Relaxed structures from a DFT study of gaseous SiH(NEt2); name: (diethylamido)hydridosilicon

They can include metastable forms and fragments. An ion may have rearranged or come apart. Learned potentials proposed many of the starting structures.

The neutral form of SiH(NEt2) (4 C, 11 H, 1 N and 1 Si atoms, singlet), relaxed in ωB97X-D3(BJ):
17
pbc="F F F"
Si 0.164 2.315 -0.843
H 1.692 2.311 -0.919
C -1.748 -0.823 -1.14
C -1.31 0.153 -0.051
N 0.029 0.711 -0.279
C 1.129 -0.199 0.052
C 1.462 -0.201 1.542
H -1.064 -1.682 -1.222
H -1.777 -0.316 -2.118
H -2.754 -1.217 -0.924
H -1.341 -0.337 0.938
H -2.022 0.993 -0.007
H 0.872 -1.219 -0.279
H 2.013 0.109 -0.524
H 0.591 -0.484 2.154
H 1.791 0.801 1.861
H 2.272 -0.916 1.759

The cation of SiH(NEt2) (4 C, 11 H, 1 N and 1 Si atoms, charge +1, doublet), relaxed in ωB97X-D3(BJ):
17
pbc="F F F"
Si -1.421 -1.353 0.766
H -1.863 -1.209 2.187
C 1.364 1.082 1.377
C -0.122 1.032 1.054
N -0.488 -0.126 0.197
C 0.013 -0.12 -1.19
C -0.49 -1.326 -1.962
H 1.557 1.928 2.053
H 1.692 0.16 1.882
H 1.98 1.232 0.479
H -0.715 0.968 1.98
H -0.453 1.939 0.523
H 1.113 -0.108 -1.16
H -0.319 0.82 -1.659
H -1.594 -1.339 -2.02
H -0.116 -1.309 -2.996
H -0.137 -2.272 -1.512

The anion of SiH(NEt2) (4 C, 11 H, 1 N and 1 Si atoms, charge -1, doublet), relaxed in ωB97X-D3(BJ):
17
pbc="F F F"
Si 0.206 2.4 -0.702
H 1.752 2.35 -0.727
C -1.787 -0.835 -1.172
C -1.307 0.129 -0.079
N 0.018 0.652 -0.309
C 1.101 -0.238 0.043
C 1.502 -0.159 1.521
H -1.119 -1.709 -1.26
H -1.793 -0.316 -2.144
H -2.806 -1.21 -0.963
H -1.379 -0.377 0.91
H -2.006 0.982 -0.03
H 0.837 -1.288 -0.204
H 1.978 0.012 -0.577
H 0.651 -0.406 2.178
H 1.821 0.868 1.757
H 2.33 -0.854 1.758
